PbCu3O4 (Pc)

PbCu3O4 was built from SnCu3O4 (I-42m; itself a constructed crystal) by rearranging the Cu and Sn atoms into a pattern of space group Pc, then replacing Sn by Pb.

Structure relaxed by PBEsol in the program VASP. Also run on that structure: the hybrid HSE06 (VASP). Relaxed separately: the machine-learned potential SevenNet-0.

Computing times, on virtual CPUs of a shared Intel Xeon server
Method | k-points | One run
PBEsol (VASP) | 6×6×5 | 2.8 min on 16 CPUs
r2SCAN (VASP) | 6×6×5 | 17 min on 16 CPUs
HSE06 (VASP) | 4×3×3 | 65 min on 16 CPUs
SevenNet-0 | n/a | under 1 s on 1 CPU
One run is the wall time to compute the 16-atom cell from scratch, at fixed geometry with those k-points, plus any analysis of its bands, orbitals and charges, which differs between methods.

A machine-learned potential finds that this structure, once disturbed, distorts and gains at least 24 meV per atom. The spins were started parallel, and another order may lie lower.

Method | Formation energy (eV/atom) | Spin moment per atom (μB) | Volume per atom (Å³) | Bulk modulus (GPa)
PBEsol | −0.563 | 0.13 | 12.29 | n/a
HSE06 | n/a | 0.24 | n/a | n/a
SevenNet-0 | −0.563 | n/a | 13.43 | 91

It has no band gap in PBEsol, and the states at the Fermi level are mainly Cu d and O p. In GPAW, PBEsol gives a formation energy of −0.514 eV/atom. PBEsol+DMFT in the program w2dynamics has no result, as it moved more charge than its fixed density allows.

At 0 K, SevenNet-0 finds no imaginary vibration at the zone centre.

The crystal is monoclinic, Pc (No. 7), with a = 5.423 Å, b = 6.369 Å, c = 6.018 Å, β = 108.9°. Its sites are O 2a (0.127, 0.074, 0.836), 2a (0.610, 0.626, 0.361), 2a (0.590, 0.158, 0.293), 2a (0.151, 0.374, 0.442); Cu 2a (0.937, 0.138, 0.518), 2a (0.542, 0.646, 0.031), 2a (0.514, 0.070, 0.969); Pb 2a (0.028, 0.324, 0.052).